Relaxed structures from a DFT study of interstitial H near the interface of amorphous SiO2 on amorphous InGaZnO4

They can include metastable forms and reference structures, such as a clean host or a free molecule. Learned potentials proposed many of the starting structures, and made any amorphous part.

A periodic cell (Ga20HIn20O150Si35Zn20, charge +1), relaxed in r2SCAN:
246
Lattice="11 0 0 0 11 0 0 0 26.3236" pbc="T T T"
O 6.864 4.556 0.002
O 7.569 9.942 0.095
Si 9.253 10.064 0.091
O 6.698 1.898 0.419
O 9.682 0.522 0.489
O 4.623 3.752 0.549
O 1.482 7.5 0.512
Zn 8.824 2.158 0.64
Zn 0.448 5.729 0.552
Ga 6.271 0.157 0.72
O 2.163 2.491 0.707
O 2.122 10.382 0.793
In 5.374 5.786 0.899
O 9.523 5.991 0.917
O 9.912 9.014 1.183
O 6.571 7.556 1.28
Ga 0.729 8.712 1.881
Zn 2.999 3.855 1.972
In 8.695 7.452 1.981
In 1.953 0.976 2.17
O 9.047 3.23 2.221
O 1.062 4.728 2.186
H 3.144 8.83 2.186
O 6.254 10.711 2.487
O 4.349 5.369 2.676
Zn 5.944 8.786 2.7
O 2.604 8.323 2.813
Ga 10.72 3.568 2.862
O 10.832 7.423 3.075
O 0.752 10.17 3.149
O 6.007 2.75 3.188
O 3.531 10.855 3.183
O 0.457 1.949 3.264
O 3.155 2.516 3.427
Zn 7.871 2.473 3.516
O 8.072 8.527 3.67
Ga 5.597 4.439 3.777
Zn 3.727 6.93 3.769
O 7.068 5.567 3.915
Zn 0.784 5.884 3.929
In 5.042 1.049 3.953
Zn 7.564 10.355 4.043
Ga 2.322 9.889 4.147
O 8.634 0.88 4.349
O 5.208 8.048 4.292
O 10.424 4.47 4.514
In 10.724 0.62 4.695
In 9.941 8.191 4.822
O 2.432 6.122 4.906
Zn 6.827 7.239 5.09
Ga 2.651 2.206 5.177
O 6.117 10.759 5.261
O 1.843 0.531 5.37
O 4.816 4.588 5.442
In 8.485 4.884 5.37
O 7.337 3.136 5.589
O 2.754 8.971 5.648
O 10.63 9.832 5.767
O 4.352 1.867 5.885
O 8.634 6.914 5.851
Zn 5.01 9.257 5.981
O 0.22 6.988 6.063
O 1.937 3.553 6.26
Ga 3.206 4.983 6.28
O 10.233 1.852 6.371
Zn 10.956 3.656 6.407
In 8.064 1.318 6.475
Ga 1.925 7.525 6.487
Ga 5.677 3.496 6.734
O 6.244 7.917 6.982
O 9.502 4.762 7.289
In 2.056 10.473 7.261
O 3.058 6.397 7.42
O 8.237 10.472 7.398
Ga 10.052 6.609 7.504
Ga 4.559 0.948 7.646
O 6.194 1.811 7.628
O 4.267 10.128 7.592
O 6.64 4.906 7.651
Zn 10.101 9.806 7.66
O 4.058 3.906 7.894
Ga 7.55 8.843 7.907
O 2.788 1.281 8.139
O 1.584 8.601 8.111
O 9.248 8.107 8.258
Zn 10.439 1.656 8.426
Ga 2.45 3.04 8.448
Zn 5.705 6.59 8.417
O 8.555 2.231 8.483
O 0.378 10.978 8.481
Ga 7.992 4.036 8.623
O 0.608 3.271 8.738
O 0.41 6.147 8.757
In 2.311 6.981 9.385
Ga 6.811 1.478 9.452
O 4.37 7.641 9.493
O 6.877 9.126 9.605
O 5.036 0.721 9.692
Ga 10.806 4.686 9.667
In 4.784 9.616 9.779
O 6.653 3.313 9.93
Zn 4.865 4.115 9.855
O 8.971 4.943 9.919
Zn 0.943 9.684 10.021
O 3.156 3.042 10.242
O 6.288 6.112 10.426
O 3.496 5.565 10.567
O 2.853 10.137 10.742
O 10.314 10.376 10.847
O 7.68 0.711 10.871
In 3.16 1.142 10.995
In 8.376 9.647 10.95
O 1.391 8.021 11.065
Ga 7.941 5.865 11.222
O 0.553 4.997 11.325
Ga 4.78 6.74 11.329
O 9.779 2.553 11.405
Zn 2.379 4.28 11.525
O 8.962 7.332 11.66
Ga 10.579 0.932 11.839
In 7.75 2.667 11.843
O 1.281 1.631 11.959
O 4.774 8.524 12.03
O 5.706 2.523 12.34
In 0.148 6.936 12.346
Zn 10.578 3.869 12.613
O 7.613 4.663 12.582
In 2.701 8.955 12.736
O 7.587 9.491 12.866
O 3.603 1.125 13.068
O 4.57 5.741 13.072
O 9.919 0.082 13.406
O 2.191 6.888 13.376
Si 5.111 1.555 13.537
O 2.455 4.188 13.454
Ga 5.755 9.214 13.536
O 5.93 0.15 13.649
O 10.231 5.533 13.636
Zn 8.514 7.9 13.57
O 10.411 8.418 13.686
O 1.365 10.196 13.743
Zn 7.905 0.215 13.787
In 5.96 4.242 13.899
Si 3.115 5.644 13.893
In 1.899 2.055 13.993
O 8.212 2.122 14.007
O 10.851 2.709 14.133
Si 10.833 9.916 14.14
O 6.615 7.754 14.391
O 4.065 9.233 14.5
O 5.104 2.554 14.78
Si 9.461 2.578 14.971
Si 9.75 5.484 15.181
O 8.64 6.678 15.395
O 9.077 4.058 15.52
O 6.355 5.307 15.547
O 3.414 5.662 15.481
Si 6.983 6.747 15.623
O 10.361 10.058 15.702
O 2.09 2.047 15.971
O 0.025 5.712 16.128
Si 4.032 9.714 16.071
O 9.713 1.58 16.211
O 5.361 10.615 16.252
O 7.881 10.798 16.427
O 2.719 10.541 16.492
Si 9.489 0.038 16.643
Si 3.575 5.129 17.011
O 6.633 7.428 17.042
Si 2.445 1.025 17.137
O 4.382 3.754 17.065
O 4.201 8.482 17.089
Si 6.494 0.203 17.22
O 6.297 1.799 17.387
O 2.075 4.955 17.621
Si 0.566 5.535 17.628
Si 4.945 2.536 17.934
Si 5.237 7.519 17.869
O 3.768 1.427 18.005
O 4.431 6.13 17.963
O 1.235 0.961 18.211
O 9.886 10.801 18.18
O 0.573 7.027 18.266
O 10.566 4.589 18.495
O 6.451 10.535 18.695
Si 10.887 0.748 19.047
O 10.043 2.111 19.297
O 5.708 8.089 19.322
O 5.339 3.091 19.416
O 2.602 8.146 19.597
Si 1.16 7.412 19.705
Si 10.309 3.624 19.766
Si 5.862 9.618 19.881
O 3.086 3.981 20.421
O 4.348 9.99 20.351
O 0.242 0.062 20.46
O 0.159 8.419 20.48
O 1.361 6.057 20.555
O 0.615 3.557 20.703
Si 4.669 3.845 20.658
O 9.09 4.18 20.718
O 5.201 5.367 20.859
Si 3.322 8.859 20.869
Si 1.762 4.596 21.081
O 6.752 9.791 21.214
Si 0.588 9.748 21.315
O 2.16 9.617 21.703
O 4.026 7.682 21.759
O 4.931 3.02 22.026
Si 4.98 6.415 22.065
Si 8.796 3.978 22.294
O 6.466 6.937 22.398
O 7.512 3.042 22.519
O 1.917 4.744 22.68
O 10.796 9.812 22.704
Si 6.73 10.361 22.747
O 6.058 0.831 22.853
O 8.876 8.015 22.905
Si 6.084 2.428 22.98
O 10.125 3.409 23.012
O 8.496 5.395 23.131
O 8.299 10.585 23.134
Si 7.793 6.89 23.265
O 4.363 5.586 23.351
Si 9.419 9.468 23.422
O 6.025 9.338 23.759
Si 2.916 5.046 23.893
O 5.774 2.884 24.512
Si 10.555 3.393 24.577
O 0.724 2.309 24.813
O 2.961 3.665 24.758
O 2.353 6.298 24.78
O 7.465 6.939 24.874
O 9.722 9.427 25.005
O 2.978 0.899 25.104
O 2.833 9.056 25.051
O 10.9 4.887 25.159
O 9.124 3.128 25.342
Si 2.239 2.345 25.41
In 8.681 5.234 25.553
In 6.094 8.498 25.592
Si 2.707 7.567 25.719
Si 3.155 10.454 25.866
Si 5.933 3.206 26.083
O 4.267 7.304 26.248
O 4.772 10.305 26.306

A periodic cell (Ga20HIn20O150Si35Zn20, charge -1), relaxed in r2SCAN:
246
Lattice="11 0 0 0 11 0 0 0 26.3236" pbc="T T T"
Si 9.353 9.996 0.11
O 7.677 9.941 0.227
O 6.867 1.929 0.274
O 9.876 0.466 0.353
Zn 8.962 2.084 0.427
O 1.568 7.552 0.505
O 4.702 3.671 0.591
Zn 0.501 5.793 0.555
Ga 6.369 0.204 0.735
O 2.143 2.554 0.73
In 5.39 5.766 0.896
O 2.671 10.555 0.915
O 6.852 7.226 0.981
O 9.616 5.951 1.053
O 10.001 8.955 1.204
H 5.442 9.01 1.671
Zn 3.018 3.902 2.007
In 8.651 7.45 2.022
Ga 0.787 8.607 2.029
O 9.08 3.102 2.072
In 1.956 1.041 2.219
O 1.061 4.742 2.196
Zn 4.067 9.423 2.173
O 6.474 0.393 2.524
O 4.305 5.429 2.672
Ga 10.661 3.593 2.82
O 2.517 8.398 2.933
Zn 7.755 2.123 3.056
O 0.75 10.289 3.063
O 10.822 7.413 3.168
O 0.481 2.036 3.343
O 6.014 2.917 3.254
O 3.156 2.517 3.437
O 3.559 10.878 3.406
O 8.123 8.523 3.722
Ga 5.582 4.574 3.813
Zn 3.704 7.041 3.809
O 7.072 5.654 3.886
Zn 0.783 5.87 3.934
Zn 7.325 10.236 3.862
In 5.061 1.219 4.022
Ga 2.206 9.879 4.208
O 8.565 0.787 4.271
O 10.344 4.49 4.476
O 5.114 8.107 4.494
In 10.621 0.63 4.652
O 2.395 6.139 4.943
In 9.875 8.167 4.892
Zn 6.794 7.353 4.981
Ga 2.551 2.211 5.17
In 8.405 4.864 5.34
O 6.164 10.889 5.315
O 1.735 0.56 5.395
O 4.775 4.628 5.479
O 7.24 3.188 5.749
O 2.565 9.016 5.753
O 10.6 9.841 5.762
O 4.244 1.894 5.923
O 8.552 6.885 5.913
Zn 5.025 9.29 6.008
O 0.152 6.975 6.137
In 7.88 1.235 6.328
O 10.1 1.86 6.328
O 1.855 3.561 6.262
Zn 10.863 3.642 6.338
Ga 3.147 4.991 6.288
Ga 1.853 7.513 6.532
Ga 5.632 3.533 6.775
O 6.231 7.952 7.073
O 9.434 4.74 7.31
In 1.978 10.479 7.276
O 2.962 6.375 7.468
Ga 9.961 6.591 7.539
O 8.18 10.526 7.506
Ga 4.491 0.959 7.644
Zn 10.041 9.838 7.639
O 4.232 10.138 7.592
O 6.106 1.812 7.665
O 6.536 4.917 7.783
O 3.975 3.901 7.909
Ga 7.529 8.861 7.954
O 2.74 1.254 8.215
O 1.551 8.613 8.223
Zn 10.333 1.654 8.343
O 9.229 8.132 8.302
Zn 5.705 6.623 8.445
O 0.31 0.001 8.485
O 8.476 2.21 8.497
Ga 2.385 3.025 8.464
Ga 7.957 4.013 8.608
O 0.554 3.236 8.764
O 0.33 6.15 8.817
Ga 6.812 1.452 9.432
In 2.272 6.943 9.419
O 4.337 7.62 9.533
O 5.023 0.69 9.745
Ga 10.768 4.652 9.681
O 6.846 9.103 9.665
In 4.75 9.602 9.745
Zn 4.841 4.102 9.82
O 6.614 3.282 9.97
O 8.934 4.88 9.956
Zn 0.922 9.626 9.983
O 3.129 3.026 10.258
O 6.29 6.124 10.481
O 3.484 5.544 10.602
O 2.829 10.106 10.761
O 7.673 0.697 10.891
In 8.372 9.644 10.935
O 10.327 10.316 10.883
In 3.161 1.113 10.976
O 1.387 7.988 11.112
Ga 7.933 5.834 11.247
O 0.542 4.954 11.342
Ga 4.769 6.727 11.343
O 9.778 2.51 11.442
Zn 2.372 4.25 11.547
O 8.98 7.282 11.69
Ga 10.589 0.891 11.833
In 7.742 2.666 11.813
O 1.285 1.596 11.979
O 4.759 8.493 12.067
O 5.721 2.504 12.395
In 0.139 6.893 12.356
Zn 10.586 3.821 12.63
O 7.621 4.636 12.62
In 2.694 8.929 12.724
O 7.589 9.467 12.862
O 3.61 1.091 13.068
O 4.572 5.71 13.101
O 9.935 0.056 13.423
O 2.188 6.858 13.408
O 2.459 4.158 13.484
Ga 5.763 9.184 13.536
Si 5.109 1.519 13.562
Zn 8.521 7.883 13.566
O 5.936 0.12 13.679
Zn 7.915 0.214 13.72
O 10.246 5.485 13.659
O 10.417 8.385 13.711
O 1.379 10.162 13.773
In 5.953 4.2 13.907
Si 3.117 5.618 13.911
In 1.91 2.012 13.999
O 8.223 2.101 14.034
O 10.869 2.68 14.167
Si 10.843 9.884 14.15
O 6.642 7.729 14.406
O 4.086 9.198 14.52
O 5.082 2.512 14.812
Si 9.475 2.543 14.993
Si 9.77 5.447 15.2
O 8.659 6.636 15.418
O 3.422 5.653 15.503
O 9.109 4.022 15.566
O 6.365 5.273 15.553
Si 7.005 6.708 15.626
O 10.385 10.023 15.717
O 2.088 1.992 15.986
O 0.052 5.705 16.136
Si 4.067 9.671 16.082
O 9.732 1.543 16.236
O 5.392 10.573 16.285
O 2.755 10.496 16.507
O 7.91 10.755 16.466
Si 9.515 -0.001 16.659
Si 3.597 5.117 17.024
Si 2.481 0.977 17.143
O 4.385 3.731 17.059
O 6.665 7.387 17.052
O 4.231 8.439 17.102
Si 6.526 0.177 17.237
O 6.327 1.778 17.378
O 2.099 4.957 17.646
Si 0.587 5.529 17.636
Si 4.973 2.518 17.918
Si 5.275 7.488 17.883
O 3.807 1.399 17.997
O 4.468 6.099 17.984
O 1.301 0.876 18.246
O 9.934 10.745 18.191
O 0.576 7.018 18.285
O 10.591 4.565 18.481
O 6.495 10.532 18.722
Si 10.936 0.689 19.055
O 10.118 2.069 19.252
O 5.755 8.075 19.325
O 5.37 3.091 19.388
O 2.618 8.154 19.58
Si 10.347 3.579 19.739
Si 1.186 7.404 19.716
Si 5.909 9.601 19.9
O 4.387 9.979 20.335
O 3.121 3.962 20.424
O 0.254 0.034 20.489
O 1.413 6.046 20.549
O 0.198 8.402 20.518
Si 4.708 3.828 20.647
O 9.082 4.064 20.643
O 0.649 3.554 20.682
O 5.242 5.347 20.848
Si 3.357 8.851 20.852
Si 1.799 4.583 21.086
O 6.792 9.762 21.231
Si 0.631 9.732 21.354
O 4.056 7.666 21.721
O 2.213 9.618 21.698
O 4.983 2.963 21.979
Si 5.031 6.415 22.047
Si 8.813 3.961 22.239
O 6.504 6.966 22.338
O 7.552 3.005 22.543
O 1.955 4.74 22.682
O 6.105 0.783 22.848
O 8.938 8.042 22.755
O 10.882 9.801 22.762
Si 6.813 10.327 22.774
O 8.537 5.424 22.902
Si 6.113 2.385 22.974
O 10.177 3.47 22.954
Si 7.879 6.892 23.146
O 8.391 10.6 23.103
O 4.398 5.597 23.323
Si 9.467 9.438 23.412
O 6.202 9.267 23.798
Si 2.927 5.163 23.893
O 5.702 2.837 24.471
Si 10.594 3.558 24.522
O 2.37 6.502 24.638
O 7.637 6.941 24.748
O 0.757 2.472 24.793
O 2.956 3.855 24.864
O 2.966 1.043 25.044
O 9.691 9.303 25
O 10.923 5.052 25.102
O 2.908 9.202 25.087
O 9.177 3.269 25.284
Si 2.251 2.478 25.433
In 8.688 5.345 25.68
Si 2.778 7.676 25.694
In 6.256 8.463 25.678
Si 3.373 10.632 25.781
Si 5.981 3.192 26.027
O 5.007 10.57 25.975
O 6.834 4.58 26.151
O 4.323 7.301 26.163

A periodic cell (Ga20HIn20O150Si35Zn20, charge +1), relaxed in r2SCAN:
246
Lattice="11 0 0 0 11 0 0 0 26.3236" pbc="T T T"
O 4.801 10.252 0.029
O 7.583 9.802 0.205
Si 9.277 9.982 0.151
O 6.812 1.814 0.287
O 4.682 3.547 0.494
O 1.547 7.424 0.519
O 9.656 0.439 0.606
Zn 0.462 5.71 0.569
Ga 6.324 0.118 0.703
Zn 8.867 2.115 0.653
O 2.135 2.503 0.751
In 5.301 5.585 0.758
O 2.103 10.406 0.793
O 9.537 5.932 0.939
O 9.993 8.91 1.169
O 6.63 7.252 1.315
Ga 0.82 8.643 1.938
Zn 2.906 3.826 2.053
In 8.76 7.402 2.054
In 1.843 0.945 2.177
O 9.031 3.188 2.244
O 1.033 4.728 2.244
H 6.153 7.515 2.159
O 6.202 10.968 2.491
O 4.277 5.261 2.574
Ga 10.671 3.599 2.913
O 2.379 8.303 2.964
O 10.753 7.38 3.122
Zn 4.942 9.539 3.137
O 6.026 2.852 3.191
O 0.678 10.248 3.152
O 3.504 10.838 3.227
O 0.448 2.001 3.347
O 3.131 2.464 3.479
Zn 3.568 6.906 3.517
Zn 7.862 2.453 3.554
O 5.294 7.793 3.651
O 8.148 8.55 3.707
Ga 5.592 4.54 3.751
In 4.971 1.234 3.939
O 7.096 5.598 3.921
Zn 0.752 5.913 3.993
Zn 7.451 10.317 3.954
Ga 2.239 9.788 4.13
O 8.548 0.82 4.414
O 10.355 4.495 4.561
In 10.686 0.591 4.692
O 2.452 6.112 4.903
Zn 6.811 7.387 4.88
In 9.934 8.221 4.87
O 5.756 10.463 4.964
Ga 2.6 2.182 5.238
O 1.83 0.512 5.389
O 4.821 4.577 5.427
In 8.406 4.947 5.447
O 7.336 3.126 5.623
O 2.849 8.971 5.679
O 10.77 9.809 5.813
O 4.346 1.882 5.927
O 8.594 6.978 5.918
O 0.233 6.977 6.074
Ga 3.216 4.991 6.249
Zn 4.861 9.233 6.154
O 1.926 3.567 6.294
O 10.265 1.845 6.387
Zn 10.925 3.679 6.386
In 8.137 1.362 6.529
Ga 1.954 7.518 6.468
Ga 5.666 3.466 6.719
O 6.163 7.906 6.866
O 8.203 10.38 7.149
O 9.485 4.778 7.32
In 1.991 10.481 7.264
O 3.088 6.389 7.422
Ga 10.038 6.638 7.511
O 6.198 1.744 7.635
O 6.631 4.901 7.63
Ga 4.505 0.981 7.726
Zn 10.058 9.811 7.653
O 4.199 10.166 7.711
Ga 7.512 8.802 7.811
O 4.075 3.893 7.903
O 2.72 1.31 8.141
O 1.577 8.594 8.093
Zn 5.61 6.564 8.335
O 9.21 8.124 8.293
Ga 2.43 3.081 8.445
Zn 10.465 1.682 8.468
O 8.565 2.234 8.504
O 0.327 10.966 8.515
Ga 7.976 4.043 8.632
O 0.592 3.299 8.76
O 0.389 6.173 8.77
In 2.296 7 9.377
Ga 6.767 1.479 9.474
O 4.365 7.65 9.473
O 6.853 9.191 9.505
O 4.984 0.761 9.737
Ga 10.781 4.713 9.671
In 4.762 9.628 9.821
O 6.636 3.315 9.923
Zn 4.848 4.122 9.861
O 8.948 4.937 9.938
Zn 0.912 9.685 10.041
O 3.13 3.061 10.244
O 6.263 6.102 10.41
O 3.465 5.582 10.558
O 2.821 10.145 10.762
O 7.657 0.698 10.862
In 8.346 9.615 10.906
O 10.282 10.357 10.877
In 3.115 1.158 11.004
O 1.368 8.023 11.065
Ga 7.908 5.865 11.221
O 0.524 5.003 11.334
Ga 4.764 6.743 11.309
O 9.756 2.539 11.413
Zn 2.353 4.298 11.521
O 8.931 7.338 11.646
In 7.733 2.663 11.847
Ga 10.549 0.918 11.858
O 1.248 1.63 11.971
O 4.76 8.532 12.007
O 5.688 2.516 12.33
In 0.126 6.937 12.35
Zn 10.557 3.864 12.614
O 7.587 4.661 12.58
In 2.678 8.958 12.733
O 7.557 9.492 12.829
O 3.579 1.128 13.07
O 4.548 5.745 13.057
O 9.896 0.08 13.432
O 2.436 4.191 13.449
O 2.17 6.892 13.371
Si 5.09 1.552 13.529
Ga 5.737 9.215 13.524
O 5.909 0.148 13.65
O 10.206 5.531 13.636
Zn 8.491 7.911 13.556
O 10.385 8.415 13.691
O 1.343 10.19 13.746
Zn 7.887 0.208 13.769
In 5.934 4.242 13.89
Si 3.096 5.648 13.883
In 1.878 2.061 14.002
O 8.191 2.118 14.007
O 10.829 2.709 14.138
Si 10.815 9.909 14.153
O 6.603 7.752 14.368
O 4.047 9.223 14.487
O 5.087 2.553 14.769
Si 9.438 2.572 14.975
Si 9.727 5.481 15.183
O 8.619 6.676 15.393
O 9.055 4.053 15.523
O 6.332 5.308 15.533
O 3.399 5.667 15.468
Si 6.963 6.747 15.607
O 10.363 10.048 15.719
O 2.061 2.039 15.979
O -0.001 5.713 16.133
Si 4.013 9.692 16.063
O 9.691 1.571 16.213
O 5.359 10.566 16.254
O 7.877 10.77 16.428
O 2.712 10.538 16.483
Si 9.48 0.028 16.652
O 4.363 3.734 17.017
Si 3.56 5.111 16.99
O 6.601 7.435 17.017
Si 2.433 1.015 17.14
O 4.154 8.448 17.071
Si 6.488 0.172 17.216
O 6.285 1.771 17.353
O 2.061 4.932 17.599
Si 0.558 5.523 17.626
Si 5.206 7.499 17.849
Si 4.942 2.528 17.895
O 4.42 6.1 17.949
O 3.763 1.422 17.995
O 1.232 0.938 18.223
O 9.876 10.796 18.19
O 0.586 7.01 18.274
O 10.565 4.575 18.496
O 6.45 10.519 18.698
Si 10.882 0.733 19.061
O 10.042 2.099 19.31
O 5.685 8.064 19.297
O 5.361 3.121 19.352
O 2.619 8.113 19.614
Si 1.169 7.392 19.717
Si 10.326 3.611 19.773
Si 5.868 9.581 19.872
O 3.115 4.009 20.378
O 4.365 9.969 20.361
O 0.237 0.045 20.474
O 0.172 8.408 20.483
Si 4.699 3.861 20.605
O 1.35 6.04 20.576
O 0.651 3.525 20.682
O 9.131 4.187 20.74
O 5.241 5.375 20.839
Si 3.338 8.837 20.881
Si 1.785 4.575 21.068
O 6.779 9.686 21.197
Si 0.601 9.731 21.326
O 2.176 9.603 21.705
O 4.05 7.666 21.775
O 4.967 3 21.947
Si 5.009 6.397 22.066
Si 8.828 3.961 22.312
O 6.488 6.917 22.427
O 7.549 3.012 22.501
O 6.083 0.784 22.7
O 1.953 4.683 22.668
O 10.824 9.778 22.724
Si 6.76 10.316 22.707
Si 6.108 2.373 22.888
O 8.9 7.988 22.937
O 10.159 3.393 23.027
O 8.327 10.564 23.087
O 8.51 5.367 23.169
O 4.394 5.54 23.334
Si 7.813 6.869 23.299
Si 9.437 9.453 23.431
O 6.065 9.352 23.782
Si 2.934 5.037 23.88
O 5.754 2.756 24.422
Si 10.612 3.373 24.588
O 2.381 6.328 24.708
O 0.786 2.288 24.814
O 2.974 3.697 24.806
O 7.479 6.929 24.907
O 9.71 9.448 25.015
O 2.873 9.051 25.093
O 3.054 0.916 25.17
O 10.95 4.87 25.163
O 9.199 3.089 25.37
Si 2.285 2.353 25.453
In 8.714 5.195 25.569
In 6.087 8.459 25.599
Si 2.742 7.543 25.713
Si 3.181 10.45 25.914
Si 5.984 3.083 25.976
O 6.859 4.474 26.167
O 4.323 7.233 26.194

A periodic cell (Ga20HIn20O150Si35Zn20, charge +1), relaxed in r2SCAN:
246
Lattice="11 0 0 0 11 0 0 0 26.3236" pbc="T T T"
Si 9.319 10.037 0.122
O 4.792 10.248 0.063
O 7.618 9.858 0.211
O 6.776 1.838 0.374
O 9.697 0.506 0.53
O 4.674 3.633 0.521
O 1.612 7.444 0.548
Zn 0.508 5.731 0.561
Zn 8.865 2.152 0.663
O 2.166 2.52 0.739
Ga 6.324 0.123 0.752
In 5.35 5.645 0.822
O 2.127 10.413 0.824
O 9.587 5.973 0.932
O 10.085 8.996 1.135
O 6.71 7.323 1.296
Ga 0.973 8.743 1.901
Zn 2.929 3.888 2.05
In 8.908 7.492 2.022
H 6.326 7.675 2.122
In 1.876 1.015 2.203
O 9.015 3.246 2.229
O 1.043 4.742 2.228
O 6.053 10.766 2.5
O 4.309 5.373 2.623
Zn 4.549 9.439 2.738
Ga 10.665 3.623 2.9
O 2.683 8.475 2.862
O 10.918 7.477 3.105
O 0.724 10.258 3.143
O 6.001 2.836 3.155
O 0.417 2.012 3.321
O 3.478 10.965 3.331
O 3.119 2.547 3.472
Zn 7.855 2.475 3.538
Zn 3.654 6.974 3.705
O 8.18 8.54 3.659
Ga 5.565 4.508 3.778
O 7.024 5.626 3.934
Zn 7.379 10.268 3.916
In 5.028 1.217 4.021
Zn 0.764 5.911 3.985
O 5.184 8.154 4.109
Ga 2.216 9.889 4.202
O 8.539 0.799 4.292
O 10.345 4.532 4.532
In 10.637 0.618 4.683
O 2.436 6.134 4.916
Zn 6.831 7.391 4.919
In 9.954 8.215 4.857
Ga 2.571 2.221 5.211
O 6.064 10.817 5.255
O 1.771 0.56 5.407
O 4.774 4.586 5.437
In 8.38 4.94 5.431
O 7.293 3.13 5.568
O 2.747 9.002 5.697
O 10.706 9.836 5.792
O 4.283 1.913 5.932
O 8.597 6.971 5.868
Zn 4.971 9.285 5.966
O 0.217 6.985 6.087
O 10.141 1.864 6.336
O 1.875 3.582 6.283
Ga 3.174 4.996 6.285
In 7.973 1.272 6.423
Zn 10.883 3.665 6.378
Ga 1.919 7.544 6.512
Ga 5.625 3.494 6.735
O 6.194 7.932 6.906
O 9.459 4.778 7.3
O 8.218 10.433 7.328
In 2.008 10.491 7.281
O 3.05 6.409 7.434
Ga 10.033 6.618 7.521
O 6.152 1.811 7.623
O 6.617 4.908 7.621
O 4.235 10.143 7.605
Ga 4.514 0.959 7.685
Zn 10.073 9.807 7.665
O 4.019 3.921 7.902
Ga 7.519 8.815 7.856
O 1.555 8.611 8.141
O 2.745 1.291 8.176
O 9.22 8.109 8.278
Zn 10.38 1.663 8.393
Zn 5.639 6.596 8.352
O 8.502 2.22 8.462
Ga 2.404 3.056 8.457
O 0.33 10.995 8.491
Ga 7.957 4.031 8.618
O 0.561 3.263 8.745
O 0.386 6.143 8.77
Ga 6.793 1.482 9.443
In 2.285 6.981 9.399
O 4.352 7.638 9.481
O 6.851 9.131 9.557
O 5.013 0.728 9.7
Ga 10.774 4.679 9.674
In 4.761 9.616 9.767
O 6.621 3.316 9.922
Zn 4.836 4.123 9.862
O 8.94 4.926 9.921
Zn 0.916 9.677 10.023
O 3.126 3.051 10.246
O 6.263 6.102 10.409
O 3.467 5.572 10.574
O 2.83 10.132 10.736
O 7.661 0.703 10.858
In 8.348 9.628 10.914
O 10.289 10.354 10.856
In 3.128 1.141 10.984
O 1.369 8.018 11.076
Ga 7.911 5.858 11.214
O 0.525 4.99 11.33
Ga 4.766 6.74 11.317
O 9.757 2.542 11.407
Zn 2.353 4.283 11.53
O 8.941 7.322 11.651
Ga 10.554 0.918 11.834
In 7.73 2.663 11.835
O 1.256 1.619 11.957
O 4.755 8.521 12.019
O 5.69 2.514 12.333
In 0.126 6.928 12.351
Zn 10.555 3.858 12.616
O 7.591 4.657 12.577
In 2.684 8.949 12.729
O 7.564 9.487 12.835
O 3.585 1.117 13.056
O 4.554 5.736 13.065
O 9.904 0.076 13.412
O 2.174 6.883 13.377
Si 5.092 1.546 13.527
O 2.44 4.183 13.456
Ga 5.74 9.209 13.522
O 5.914 0.143 13.648
O 10.215 5.523 13.64
Zn 8.495 7.902 13.554
O 10.389 8.413 13.69
O 1.351 10.187 13.741
Zn 7.892 0.21 13.755
In 5.939 4.234 13.891
Si 3.1 5.639 13.887
In 1.881 2.045 13.987
O 8.195 2.115 14.005
O 10.835 2.702 14.137
Si 10.819 9.909 14.141
O 6.609 7.75 14.375
O 4.053 9.223 14.493
O 5.086 2.545 14.771
Si 9.443 2.569 14.971
Si 9.734 5.475 15.185
O 8.627 6.671 15.397
O 9.062 4.049 15.524
O 6.339 5.303 15.535
O 3.404 5.66 15.475
Si 6.971 6.741 15.609
O 10.365 10.053 15.708
O 2.086 2.04 15.965
O 0.008 5.705 16.134
Si 4.022 9.698 16.065
O 9.697 1.573 16.214
O 5.361 10.583 16.256
O 7.882 10.773 16.434
O 2.717 10.536 16.489
Si 9.486 0.03 16.647
O 4.38 3.74 17.04
Si 3.57 5.113 16.997
O 6.613 7.426 17.023
Si 2.444 1.02 17.131
O 4.173 8.459 17.08
Si 6.494 0.181 17.216
O 6.295 1.779 17.369
O 2.071 4.932 17.611
Si 0.567 5.522 17.626
Si 4.949 2.527 17.912
Si 5.22 7.502 17.852
O 3.768 1.423 17.998
O 4.424 6.109 17.957
O 1.237 0.959 18.209
O 9.888 10.799 18.186
O 0.591 7.012 18.269
O 10.575 4.58 18.505
O 6.456 10.524 18.697
Si 10.894 0.742 19.05
O 10.053 2.104 19.316
O 5.698 8.068 19.304
O 5.355 3.103 19.383
O 2.623 8.114 19.61
Si 1.17 7.399 19.71
Si 10.336 3.615 19.778
Si 5.87 9.59 19.869
O 3.124 4.031 20.411
O 4.365 9.973 20.355
O 0.263 0.057 20.462
O 0.175 8.421 20.472
Si 4.707 3.865 20.63
O 1.344 6.053 20.58
O 0.657 3.537 20.696
O 9.134 4.186 20.743
O 5.269 5.376 20.845
Si 3.344 8.837 20.874
Si 1.785 4.595 21.084
O 6.772 9.714 21.201
Si 0.613 9.742 21.313
O 2.183 9.599 21.705
O 4.059 7.667 21.77
O 4.968 3.028 21.991
Si 5.023 6.404 22.064
Si 8.838 3.972 22.316
O 6.495 6.934 22.441
O 7.551 3.038 22.527
O 6.086 0.814 22.729
O 1.947 4.723 22.686
O 10.832 9.8 22.709
Si 6.765 10.347 22.705
Si 6.114 2.402 22.927
O 8.904 8.01 22.915
O 10.167 3.402 23.031
O 8.334 10.589 23.072
O 8.532 5.386 23.166
O 4.407 5.549 23.332
Si 7.833 6.881 23.291
Si 9.442 9.474 23.407
O 6.069 9.385 23.785
Si 2.957 5.032 23.885
O 5.784 2.777 24.474
Si 10.614 3.386 24.592
O 0.783 2.296 24.819
O 3.001 3.669 24.776
O 2.428 6.303 24.766
O 7.512 6.945 24.905
O 9.707 9.46 24.992
O 2.88 9.053 25.096
O 3.045 0.906 25.167
O 10.964 4.881 25.167
Si 2.287 2.353 25.444
O 9.194 3.118 25.369
In 8.732 5.216 25.583
In 6.147 8.49 25.586
Si 2.795 7.546 25.729
Si 3.182 10.45 25.913
Si 5.981 3.122 26.032
O 6.883 4.499 26.229
O 4.382 7.276 26.209
